Relaxed structures from a DFT study of these cases:
- the reaction Hf(acnac)* + F* + Hacnac(g) → Hf(acnac)2* + HF(g) (acnac = 4-iminopent-2-en-2-olate) at a top Hf atom (originally bonded to 6 F) on HfF4(100)
- the reaction Hf(acnac)2* + 2 F* → Hf vacancy + HfF2(acnac)2(g) (acnac = 4-iminopent-2-en-2-olate) at a top Hf atom (originally bonded to 6 F) on HfF4(100)
- the reaction Hf* + 4 F* → Hf vacancy + HfF4(g) at a top Hf atom (originally bonded to 6 F) on HfF4(100)
- the reaction Hf* + 4 F* + 2 Hacnac(g) → Hf vacancy + HfF2(acnac)2(g) + 2 HF(g) (acnac = 4-iminopent-2-en-2-olate) at a top Hf atom (originally bonded to 6 F) on HfF4(100)
- the etch reaction HfF4(s) + 2 Hacnac(g) → HfF2(acnac)2(g) + 2 HF(g) (acnac = 4-iminopent-2-en-2-olate) of bulk HfF4 (C2/c)
- a top Hf atom (originally bonded to 6 F) carrying 1 acnac (the surface has 1 F fewer; acnac = 4-iminopent-2-en-2-olate) on HfF4(100)
- a top Hf atom (originally bonded to 6 F) carrying 2 acnac (the surface has 2 F fewer; acnac = 4-iminopent-2-en-2-olate) on HfF4(100)

They can include metastable forms and reference structures, such as a clean host or a free molecule. Learned potentials proposed many of the starting structures, and made any amorphous part.

A slab (C10F126H16Hf32N2O2), relaxed in r2SCAN+rVV10 with the first 54 atoms held:
188
Lattice="12.5099 0 0 -3.1301 12.1119 0 0 0 32.5" pbc="T T F"
F 6.862 3.337 6
F -0.847 4.198 6.009
F -0.958 9.393 6
F 3.844 10.254 6.009
F 12.185 1.041 6.611
F 3.534 3.062 6.595
F 4.365 7.097 6.611
F 8.224 9.118 6.595
F 9.27 5.714 6.898
F 1.45 11.769 6.898
F 7.005 0.626 7.086
F -0.815 6.682 7.086
F 9.272 3.13 7.294
F 1.452 9.186 7.294
Hf 7.364 2.529 7.61
Hf 10.753 4.718 7.566
Hf -0.456 8.585 7.61
Hf 2.933 10.774 7.566
F 1.586 2.205 8.095
F 6.276 8.261 8.095
F 4.196 5.037 8.199
F 8.885 11.093 8.199
F 5.468 2.561 8.308
F 10.158 8.617 8.308
F 11.482 2.902 8.389
F 3.661 8.958 8.389
Hf -0.117 1.059 8.47
Hf 3.429 3.119 8.461
Hf 4.573 7.115 8.47
Hf 8.118 9.175 8.461
F 7.421 4.031 8.985
F -0.319 5.206 9.028
F -0.399 10.087 8.985
F 4.371 11.262 9.028
F 1.973 4.347 9.243
F 6.662 10.404 9.243
F 10.512 0.708 9.254
F 3.602 1.217 9.28
F 8.157 1.512 9.276
F 6.129 6.044 9.302
F 2.691 6.764 9.254
F 8.292 7.274 9.28
F 0.337 7.568 9.277
F -1.691 12.1 9.302
F 9.638 5.04 9.384
F 1.818 11.096 9.384
F 0.243 1.979 10.409
F 4.248 3.604 10.396
Hf 7.881 5.522 10.368
Hf 1.084 5.927 10.354
F 4.932 8.034 10.41
F 8.938 9.661 10.396
Hf 0.06 11.578 10.368
Hf 5.774 11.983 10.354
F 7.154 0.317 11.408
F 6.285 4.604 11.423
F 2.773 5.4 11.424
F -0.665 6.354 11.406
F -1.534 10.645 11.405
F 7.469 11.458 11.414
F 4.674 0.402 11.491
F 2.285 0.91 11.523
F 9.425 1.509 11.532
F 8.656 3.907 11.462
F 0.603 4.203 11.451
F 9.349 6.439 11.508
F 6.978 6.981 11.52
F 1.629 7.58 11.496
F 0.848 9.984 11.47
F 5.301 10.261 11.459
F 0.006 0.388 12.344
Hf 0.911 2.282 12.338
F 2.783 3.074 12.333
Hf 4.381 4.426 12.318
F 4.683 6.447 12.349
Hf 5.606 8.321 12.336
Hf 9.08 10.482 12.302
F 7.47 9.143 12.371
F 11.42 2.563 12.728
F 3.61 8.641 12.707
F 9.85 8.622 12.727
F 5.167 2.575 12.758
F -0.265 8.125 13.048
Hf 5.959 0.708 13.1
F 7.547 2.068 13.134
Hf 9.424 2.883 13.132
F 10.355 4.743 13.057
Hf 10.657 6.763 13.11
Hf 1.614 8.913 13.121
F 2.506 10.811 13.09
F 4.004 0.516 13.948
F 0.907 3.627 13.94
F 5.674 4.78 13.948
F 5.595 9.656 13.947
F -2.112 10.809 13.91
F 4.49 11.82 13.897
F 9.746 0.996 14.032
F 1.617 1.229 14.019
F 8.09 4.211 14.013
F 3.171 4.842 13.98
F -0.222 5.802 13.97
F 8.753 6.56 14.028
F 1.92 7.026 13.982
F 6.289 7.26 14.041
F 0.264 10.21 14.034
F 7.871 10.979 13.969
F -1.693 7.566 15.012
Hf 6.118 11.332 15.042
F 6.059 1.364 15.058
F 10.174 3.216 15.067
Hf 1.465 5.29 15.114
Hf 7.127 5.694 15.133
F 2.357 9.239 15.051
Hf -0.655 11.745 15.057
F 7.039 9.781 16.049
F 0.662 0.015 16.076
F 8.305 0.773 16.115
F 6.758 3.821 16.122
F 2.159 3.636 16.177
F -0.201 4.473 16.169
F 0.534 6.869 16.169
F -1.069 10.045 16.219
F 4.541 10.471 16.174
F 1.147 11.292 16.156
F 8.85 5.169 16.273
F 2.914 6.041 16.296
F 7.603 7.263 16.321
F 2.836 1.152 16.383
F 5.472 5.93 16.367
F 10.561 0.038 16.463
Hf -0.947 8.09 16.932
Hf 6.882 1.981 16.967
Hf 10.454 4.123 16.983
F 9.575 8.532 16.963
Hf 2.654 10.151 16.974
F 4.868 2.375 17.082
F 11.545 2.311 17.173
F 3.527 8.315 17.198
F 8.821 2.848 17.302
F 10.857 6.158 17.305
F 0.921 9.011 17.282
F 6.255 0.06 17.42
Hf 12.041 0.435 17.785
Hf 7.657 8.807 17.81
Hf 2.915 2.627 17.873
F 5.868 7.863 17.922
F 3.873 4.428 18.066
Hf 4.22 6.487 18.077
F 9 10.582 18.105
F 1.326 1.112 18.338
H 1.898 7.542 18.57
F 6.627 10.165 18.716
F 6.808 2.359 18.827
N 2.066 6.572 18.833
F -1.036 8.249 18.812
O 1.539 3.658 18.896
F 10.571 4.087 18.869
F 2.622 10.127 18.869
H 6.045 4.568 18.99
N 5.77 5.507 19.267
F 8.413 7.823 19.251
F 3.688 1.859 19.425
F 11.21 0.737 19.454
O 4.198 7.567 19.807
C 1.537 6.403 20.024
C 1.345 3.906 20.172
H 1.149 8.518 20.232
H 7.637 4.115 20.341
C 6.462 5.921 20.311
H 8.535 5.626 20.577
H -0.003 2.345 20.666
C 1.41 5.162 20.708
C 5.075 7.906 20.7
H 4.901 10.003 20.695
C 7.607 5.097 20.809
C 1.019 7.59 20.783
H 1.695 1.94 20.908
C 0.956 2.737 21.014
C 6.177 7.132 20.976
H -0.032 7.464 21.045
C 4.792 9.184 21.411
H 1.585 7.653 21.717
H 1.133 5.237 21.751
H 6.847 7.445 21.764
H 3.757 9.201 21.755
H 7.559 4.983 21.893
H 0.866 3.01 22.063
H 5.47 9.347 22.246

A slab (C10F126H16Hf32N2O2), relaxed in r2SCAN+rVV10 with the first 54 atoms held:
188
Lattice="12.5099 0 0 -3.1301 12.1119 0 0 0 32.5" pbc="T T F"
F 6.862 3.337 6
F -0.847 4.198 6.009
F -0.958 9.393 6
F 3.844 10.254 6.009
F 12.185 1.041 6.611
F 3.534 3.062 6.595
F 4.365 7.097 6.611
F 8.224 9.118 6.595
F 9.27 5.714 6.898
F 1.45 11.769 6.898
F 7.005 0.626 7.086
F -0.815 6.682 7.086
F 9.272 3.13 7.294
F 1.452 9.186 7.294
Hf 7.364 2.529 7.61
Hf 10.753 4.718 7.566
Hf -0.456 8.585 7.61
Hf 2.933 10.774 7.566
F 1.586 2.205 8.095
F 6.276 8.261 8.095
F 4.196 5.037 8.199
F 8.885 11.093 8.199
F 5.468 2.561 8.308
F 10.158 8.617 8.308
F 11.482 2.902 8.389
F 3.661 8.958 8.389
Hf -0.117 1.059 8.47
Hf 3.429 3.119 8.461
Hf 4.573 7.115 8.47
Hf 8.118 9.175 8.461
F 7.421 4.031 8.985
F -0.319 5.206 9.028
F -0.399 10.087 8.985
F 4.371 11.262 9.028
F 1.973 4.347 9.243
F 6.662 10.404 9.243
F 10.512 0.708 9.254
F 3.602 1.217 9.28
F 8.157 1.512 9.276
F 6.129 6.044 9.302
F 2.691 6.764 9.254
F 8.292 7.274 9.28
F 0.337 7.568 9.277
F -1.691 12.1 9.302
F 9.638 5.04 9.384
F 1.818 11.096 9.384
F 0.243 1.979 10.409
F 4.248 3.604 10.396
Hf 7.881 5.522 10.368
Hf 1.084 5.927 10.354
F 4.932 8.034 10.41
F 8.938 9.661 10.396
Hf 0.06 11.578 10.368
Hf 5.774 11.983 10.354
F 7.15 0.314 11.402
F 0.599 4.199 11.44
F 6.288 4.603 11.414
F 2.767 5.397 11.421
F -0.654 6.363 11.423
F -1.536 10.644 11.411
F 7.463 11.456 11.431
F 4.668 0.388 11.503
F 2.283 0.907 11.528
F 9.429 1.508 11.529
F 8.655 3.91 11.47
F 9.359 6.446 11.498
F 6.981 6.984 11.513
F 1.631 7.589 11.49
F 0.854 9.979 11.458
F 5.298 10.262 11.469
Hf 0.912 2.282 12.333
F 2.785 3.071 12.338
Hf 4.384 4.424 12.31
F 4.683 6.444 12.326
Hf 5.606 8.32 12.337
Hf 9.076 10.481 12.31
F -0.001 0.386 12.353
F 7.471 9.143 12.364
F 5.176 2.569 12.737
F 11.421 2.558 12.72
F 3.616 8.64 12.74
F 9.849 8.626 12.741
F 10.355 4.74 13.046
Hf 5.969 0.709 13.104
F 7.556 2.065 13.115
Hf 9.432 2.877 13.133
Hf 10.648 6.763 13.119
F -0.271 8.13 13.083
Hf 1.607 8.918 13.114
F 2.518 10.811 13.11
F 0.894 3.643 13.91
F 5.691 4.761 13.927
F 1.906 7.013 13.947
F -2.127 10.822 13.918
F 4.52 11.822 13.886
F 4.015 0.549 13.969
F 9.753 0.991 14.044
F 1.606 1.238 14.031
F 8.102 4.179 14.046
F 3.183 4.868 13.958
F -0.246 5.804 13.991
F 8.744 6.539 13.992
F 6.285 7.241 14.009
F 5.635 9.639 13.983
F 0.253 10.262 13.97
F 7.872 10.925 14.026
F -1.728 7.555 15.043
Hf -0.652 11.753 15.05
F 6.094 1.373 15.051
F 10.207 3.223 15.061
Hf 1.464 5.293 15.087
Hf 7.127 5.685 15.12
F 2.273 9.214 15.059
Hf 6.117 11.329 15.069
F 2.249 3.626 16.042
F 4.467 10.47 16.115
F -2.434 12.095 16.123
F 8.314 0.742 16.159
F 6.743 3.834 16.157
F -0.17 4.47 16.173
F 0.542 6.877 16.167
F 7.622 7.326 16.213
F -1.054 10.003 16.171
F 1.115 11.281 16.152
F 8.855 5.197 16.275
F 5.477 5.957 16.299
F 2.878 6.107 16.271
F 6.901 9.845 16.308
F 10.614 0.09 16.427
F 2.835 1.146 16.405
Hf -0.912 8.088 16.948
Hf 6.887 1.978 16.983
Hf 10.462 4.133 16.974
Hf 2.62 10.151 16.98
F 4.886 2.307 17.137
F 9.606 8.549 17.067
F 11.561 2.326 17.196
F 3.51 8.33 17.177
F 8.824 2.862 17.263
F 10.885 6.157 17.313
F 0.918 9.014 17.336
F 6.227 0.048 17.379
Hf 12.069 0.469 17.805
Hf 2.879 2.692 17.824
F 3.845 4.469 17.841
F 5.851 7.831 17.841
Hf 7.703 8.686 17.868
Hf 4.17 6.518 18.018
F 8.823 10.598 18.105
F 1.377 1.058 18.422
F 1.323 3.599 18.482
F -1.021 8.254 18.833
F 6.904 2.17 18.867
F 10.495 4.1 18.861
H 6.762 5.754 18.883
O 2.379 6.27 18.926
F 8.264 7.172 18.917
F 2.675 10.174 18.876
N 5.826 5.446 19.152
H -0.163 5.892 19.273
F 11.181 0.734 19.447
F 6.899 9.558 19.386
O 3.702 2.545 19.597
N 4.32 7.751 19.825
H 5.177 8.297 19.876
C 1.717 6.595 20.001
C 5.875 4.729 20.225
C 0.411 5.91 20.196
H 8.018 4.955 20.377
H 0.591 4.864 20.454
C 3.781 3.279 20.704
C 3.483 8.086 20.778
H 7.366 3.39 20.925
C 7.19 4.466 20.891
C 2.212 7.491 20.914
C 4.703 4.238 20.957
H -0.179 6.386 20.976
H 1.766 2.942 21.283
H 3.339 10.076 21.46
C 2.762 2.893 21.73
C 3.868 9.163 21.744
H 4.938 9.368 21.714
H 1.595 7.771 21.756
H 7.148 4.82 21.924
H 2.922 1.855 22.03
H 4.696 4.597 21.983
H 2.797 3.533 22.609
H 3.568 8.907 22.76

A slab (C10F126H16Hf32N2O2), relaxed in r2SCAN+rVV10 with the first 54 atoms held:
188
Lattice="12.5099 0 0 -3.1301 12.1119 0 0 0 32.5" pbc="T T F"
F 6.862 3.337 6
F -0.847 4.198 6.009
F -0.958 9.393 6
F 3.844 10.254 6.009
F 12.185 1.041 6.611
F 3.534 3.062 6.595
F 4.365 7.097 6.611
F 8.224 9.118 6.595
F 9.27 5.714 6.898
F 1.45 11.769 6.898
F 7.005 0.626 7.086
F -0.815 6.682 7.086
F 9.272 3.13 7.294
F 1.452 9.186 7.294
Hf 7.364 2.529 7.61
Hf 10.753 4.718 7.566
Hf -0.456 8.585 7.61
Hf 2.933 10.774 7.566
F 1.586 2.205 8.095
F 6.276 8.261 8.095
F 4.196 5.037 8.199
F 8.885 11.093 8.199
F 5.468 2.561 8.308
F 10.158 8.617 8.308
F 11.482 2.902 8.389
F 3.661 8.958 8.389
Hf -0.117 1.059 8.47
Hf 3.429 3.119 8.461
Hf 4.573 7.115 8.47
Hf 8.118 9.175 8.461
F 7.421 4.031 8.985
F -0.319 5.206 9.028
F -0.399 10.087 8.985
F 4.371 11.262 9.028
F 1.973 4.347 9.243
F 6.662 10.404 9.243
F 10.512 0.708 9.254
F 3.602 1.217 9.28
F 8.157 1.512 9.276
F 6.129 6.044 9.302
F 2.691 6.764 9.254
F 8.292 7.274 9.28
F 0.337 7.568 9.277
F -1.691 12.1 9.302
F 9.638 5.04 9.384
F 1.818 11.096 9.384
F 0.243 1.979 10.409
F 4.248 3.604 10.396
Hf 7.881 5.522 10.368
Hf 1.084 5.927 10.354
F 4.932 8.034 10.41
F 8.938 9.661 10.396
Hf 0.06 11.578 10.368
Hf 5.774 11.983 10.354
F 7.154 0.307 11.41
F 0.603 4.2 11.443
F 6.287 4.603 11.413
F 2.771 5.4 11.422
F -0.657 6.36 11.423
F -1.535 10.648 11.412
F 7.468 11.458 11.42
F 4.669 0.392 11.5
F 2.286 0.913 11.522
F 9.43 1.507 11.532
F 8.653 3.912 11.473
F 9.357 6.446 11.5
F 6.981 6.984 11.516
F 1.626 7.584 11.493
F 0.846 9.976 11.459
F 5.303 10.26 11.461
F 0.004 0.388 12.349
Hf 0.913 2.279 12.332
F 2.784 3.076 12.343
Hf 4.387 4.425 12.311
F 4.688 6.445 12.338
Hf 5.607 8.322 12.339
Hf 9.076 10.483 12.307
F 7.473 9.143 12.373
F 5.172 2.57 12.738
F 11.421 2.561 12.719
F 3.612 8.636 12.721
F 9.852 8.626 12.738
Hf 5.965 0.71 13.107
F 7.553 2.063 13.109
Hf 9.429 2.877 13.136
F 10.347 4.742 13.055
Hf 10.644 6.763 13.121
F -0.268 8.121 13.089
Hf 1.609 8.918 13.113
F 2.513 10.81 13.09
F 0.896 3.634 13.916
F 5.695 4.763 13.929
F -2.129 10.818 13.92
F 4.491 11.825 13.921
F 4.018 0.531 13.97
F 1.619 1.231 14.024
F 3.187 4.873 13.965
F -0.243 5.794 13.982
F 8.732 6.543 13.999
F 1.913 7.016 13.959
F 6.288 7.258 14.031
F 5.608 9.66 13.957
F 0.253 10.241 13.989
F 7.868 10.967 13.993
F 9.743 0.995 14.053
F 8.1 4.17 14.063
F 6.08 1.41 15.049
F -1.737 7.542 15.046
F 2.32 9.228 15.043
F 10.222 3.216 15.06
Hf 1.463 5.289 15.075
Hf 7.124 5.689 15.134
Hf 6.121 11.327 15.071
Hf -0.655 11.742 15.055
F 2.259 3.617 16.043
F 0.691 0.018 16.112
F 8.312 0.758 16.147
F 7.007 9.78 16.123
F 1.114 11.264 16.148
F 6.745 3.856 16.187
F -0.154 4.458 16.178
F 0.525 6.87 16.156
F -1.089 10.006 16.188
F 4.524 10.456 16.167
F 8.885 5.184 16.263
F 5.443 5.963 16.289
F 2.842 6.086 16.316
F 7.625 7.261 16.304
F 2.858 1.133 16.402
F 10.583 0.031 16.499
Hf 6.889 1.982 16.98
Hf 10.474 4.117 16.973
Hf -0.926 8.082 16.957
Hf 2.635 10.144 16.976
F 4.881 2.34 17.146
F 9.588 8.485 17.102
F 11.554 2.301 17.186
F 3.506 8.316 17.175
F 8.823 2.863 17.272
F 10.908 6.135 17.339
F 0.918 9.014 17.299
F 6.218 0.052 17.353
Hf 12.078 0.447 17.824
Hf 2.88 2.671 17.82
F 3.794 4.485 17.888
F 5.85 7.85 17.851
Hf 7.646 8.773 17.855
Hf 4.168 6.523 18.035
F 8.979 10.585 18.119
F 1.393 1.09 18.405
F 1.317 3.627 18.467
H 1.644 5.543 18.543
F -0.978 8.236 18.844
F 6.899 2.153 18.865
F 10.52 4.079 18.864
H 6.783 5.737 18.86
F 6.674 10.057 18.896
F 2.682 10.16 18.868
N 2.215 6.27 18.967
N 5.847 5.426 19.122
F 8.175 7.531 19.214
F 11.267 0.743 19.497
O 3.684 2.546 19.6
H -0.125 5.51 19.74
O 4.288 7.585 19.764
C 1.657 6.685 20.09
C 5.885 4.724 20.204
H 8.023 4.949 20.39
C 0.342 6.111 20.518
C 3.755 3.319 20.685
C 3.561 8.054 20.725
H -0.343 6.907 20.808
H 7.362 3.382 20.921
C 4.694 4.262 20.928
C 7.188 4.459 20.889
C 2.272 7.627 20.934
H 4.523 9.913 20.956
H 1.709 3.122 21.204
H 0.501 5.475 21.393
C 4.235 9.066 21.584
C 2.685 3.01 21.684
H 1.717 8.005 21.781
H 4.664 4.665 21.936
H 7.131 4.808 21.923
H 2.766 1.968 22.002
H 5.158 8.648 21.991
H 3.593 9.409 22.393
H 2.736 3.659 22.556

A slab (C10F126H16Hf32N2O2), relaxed in r2SCAN+rVV10 with the first 54 atoms held:
188
Lattice="12.5099 0 0 -3.1301 12.1119 0 0 0 32.5" pbc="T T F"
F 6.862 3.337 6
F -0.847 4.198 6.009
F -0.958 9.393 6
F 3.844 10.254 6.009
F 12.185 1.041 6.611
F 3.534 3.062 6.595
F 4.365 7.097 6.611
F 8.224 9.118 6.595
F 9.27 5.714 6.898
F 1.45 11.769 6.898
F 7.005 0.626 7.086
F -0.815 6.682 7.086
F 9.272 3.13 7.294
F 1.452 9.186 7.294
Hf 7.364 2.529 7.61
Hf 10.753 4.718 7.566
Hf -0.456 8.585 7.61
Hf 2.933 10.774 7.566
F 1.586 2.205 8.095
F 6.276 8.261 8.095
F 4.196 5.037 8.199
F 8.885 11.093 8.199
F 5.468 2.561 8.308
F 10.158 8.617 8.308
F 11.482 2.902 8.389
F 3.661 8.958 8.389
Hf -0.117 1.059 8.47
Hf 3.429 3.119 8.461
Hf 4.573 7.115 8.47
Hf 8.118 9.175 8.461
F 7.421 4.031 8.985
F -0.319 5.206 9.028
F -0.399 10.087 8.985
F 4.371 11.262 9.028
F 1.973 4.347 9.243
F 6.662 10.404 9.243
F 10.512 0.708 9.254
F 3.602 1.217 9.28
F 8.157 1.512 9.276
F 6.129 6.044 9.302
F 2.691 6.764 9.254
F 8.292 7.274 9.28
F 0.337 7.568 9.277
F -1.691 12.1 9.302
F 9.638 5.04 9.384
F 1.818 11.096 9.384
F 0.243 1.979 10.409
F 4.248 3.604 10.396
Hf 7.881 5.522 10.368
Hf 1.084 5.927 10.354
F 4.932 8.034 10.41
F 8.938 9.661 10.396
Hf 0.06 11.578 10.368
Hf 5.774 11.983 10.354
F 7.16 0.309 11.423
F 0.607 4.201 11.449
F 6.289 4.602 11.411
F 2.777 5.399 11.417
F -0.661 6.355 11.421
F -1.533 10.655 11.414
F 7.471 11.457 11.406
F 4.67 0.4 11.488
F 2.291 0.925 11.518
F 9.431 1.51 11.528
F 8.664 3.908 11.459
F 9.353 6.433 11.516
F 6.981 6.986 11.516
F 1.626 7.56 11.522
F 0.839 9.964 11.457
F 5.303 10.259 11.454
F 0.01 0.388 12.338
Hf 0.914 2.277 12.337
Hf 4.386 4.43 12.31
F 4.693 6.449 12.342
Hf 5.605 8.328 12.333
Hf 9.076 10.483 12.308
F 2.784 3.085 12.361
F 7.474 9.143 12.382
F 5.166 2.574 12.729
F 11.421 2.557 12.733
F 3.606 8.629 12.707
F 9.866 8.622 12.729
Hf 5.946 0.713 13.106
F 7.545 2.068 13.122
Hf 9.421 2.88 13.128
F 10.362 4.744 13.074
Hf 10.659 6.76 13.125
F -0.256 8.109 13.087
Hf 1.614 8.918 13.123
F 2.502 10.809 13.052
F 0.904 3.633 13.933
F 5.694 4.77 13.917
F 5.573 9.68 13.934
F -2.137 10.81 13.923
F 4.006 0.511 13.959
F 9.709 0.991 14.033
F 1.614 1.223 14.025
F 8.096 4.216 14.001
F 3.188 4.896 13.979
F -0.21 5.797 13.997
F 8.742 6.584 14.019
F 6.298 7.284 14.034
F 0.249 10.222 14.003
F 7.849 11.008 13.95
F 4.434 11.826 13.96
F 1.935 7.033 14.056
F 6.034 1.447 15.042
F 2.364 9.271 15.028
F 10.178 3.195 15.06
Hf 1.479 5.258 15.115
Hf 7.127 5.705 15.11
F -1.697 7.531 15.05
Hf 6.1 11.336 15.058
Hf -0.664 11.733 15.071
F 2.312 3.557 16.029
F 7.084 9.752 15.971
F 0.674 0.011 16.11
F 8.283 0.792 16.137
F 6.787 3.891 16.136
F 1.109 11.238 16.147
F -0.154 4.423 16.174
F 8.917 5.187 16.22
F 5.388 5.981 16.222
F 0.569 6.835 16.224
F -1.102 9.993 16.194
F 4.561 10.451 16.215
F 2.875 1.119 16.401
F 7.604 7.199 16.394
F 10.551 0.007 16.471
F 2.866 5.84 16.527
Hf 6.842 2.016 16.96
F 4.843 2.593 17.037
Hf 10.466 4.103 16.97
Hf -0.926 8.074 16.963
Hf 2.649 10.132 16.978
F 3.437 8.241 17.126
F 9.571 8.452 17.078
F 11.49 2.276 17.155
F 6.167 0.086 17.321
F 8.782 2.89 17.308
F 10.917 6.123 17.345
F 0.915 9.021 17.31
F 5.783 8.026 17.731
Hf 12.021 0.43 17.816
Hf 2.883 2.635 17.847
Hf 7.619 8.868 17.79
Hf 4.252 6.519 18.053
F 9.03 10.57 18.109
H 7.067 5.901 18.302
F 1.279 1.161 18.352
F 1.33 3.655 18.433
H 1.615 5.756 18.577
F 6.62 10.304 18.6
F 6.788 2.204 18.839
O 3.865 4.351 18.781
N 6.201 5.623 18.752
F -1.014 8.255 18.843
F 10.557 4.071 18.86
F 2.789 10.13 18.86
N 2.243 6.429 19.009
F 3.663 1.551 19.204
F 8.101 7.836 19.321
F 11.201 0.723 19.484
H 8.536 5.33 19.845
O 4.459 7.524 19.779
C 6.408 5.042 19.891
H -0.077 5.737 19.894
C 4.09 4.265 20.12
C 1.759 6.849 20.155
H 7.991 3.748 20.45
C 7.777 4.82 20.433
H 2.014 4.058 20.604
C 0.416 6.38 20.624
C 5.285 4.602 20.661
H -0.23 7.233 20.83
C 3.788 8.05 20.763
H 3.001 2.663 21.033
C 2.985 3.753 20.989
C 2.482 7.721 21.004
H 4.849 9.856 20.956
H 7.828 5.182 21.462
H 0.535 5.825 21.558
C 4.56 9.015 21.591
H 5.421 4.438 21.721
H 1.981 8.137 21.866
H 5.485 8.549 21.939
H 3.114 4.135 22
H 3.984 9.381 22.438

A molecule (C10F2H16HfN2O2), relaxed in r2SCAN+rVV10:
33
C10F2H16HfN2O2
Hf 0.599 0.497 1.174
F 0.316 0.081 3.038
F 1.976 1.827 1.42
O -0.22 -1.319 0.565
C 0.153 -2.466 0.119
C -0.95 -3.44 -0.153
C 1.475 -2.798 -0.098
C 2.556 -1.923 0.152
C 3.934 -2.438 -0.152
N 2.397 -0.707 0.621
H -0.58 -4.387 -0.54
H -1.506 -3.618 0.77
H -1.65 -3.002 -0.867
H 1.702 -3.785 -0.478
H 4.111 -3.38 0.37
H 4.027 -2.643 -1.22
H 4.704 -1.725 0.136
H 3.278 -0.217 0.734
O 0.125 1.226 -0.72
C -0.778 1.931 -1.304
C -0.578 2.146 -2.772
C -1.865 2.468 -0.641
C -2.096 2.309 0.743
C -3.304 2.988 1.321
N -1.293 1.626 1.528
H -0.494 1.178 -3.269
H -1.387 2.718 -3.22
H 0.368 2.668 -2.931
H -2.579 3.045 -1.21
H -4.162 2.897 0.655
H -3.565 2.58 2.297
H -3.099 4.055 1.44
H -1.615 1.609 2.491

A molecule (C10F2H16HfN2O2), relaxed in r2SCAN+rVV10:
33
C10F2H16HfN2O2
Hf -0.865 -0.182 1.453
F 0.038 -0.082 3.156
F -2.565 -0.818 2.097
O -1.498 1.75 1.175
C -1.092 2.88 0.691
C -2.07 4.004 0.804
C 0.145 3.053 0.115
C 1.119 2.027 -0.004
C 2.419 2.407 -0.654
N 0.923 0.808 0.426
H -1.695 4.924 0.36
H -3.006 3.718 0.321
H -2.299 4.176 1.858
H 0.398 4.032 -0.265
H 2.902 3.207 -0.088
H 3.102 1.561 -0.717
H 2.24 2.793 -1.659
H 1.73 0.217 0.253
O -1.306 -0.906 -0.461
C -0.914 -1.826 -1.264
C -1.552 -1.82 -2.617
C 0.028 -2.782 -0.921
C 0.626 -2.874 0.354
C 1.533 -4.044 0.607
N 0.398 -2.008 1.318
H -2.634 -1.915 -2.502
H -1.369 -0.857 -3.098
H -1.183 -2.62 -3.254
H 0.289 -3.53 -1.656
H 2.164 -4.245 -0.258
H 2.163 -3.882 1.481
H 0.929 -4.939 0.781
H 0.904 -2.228 2.169
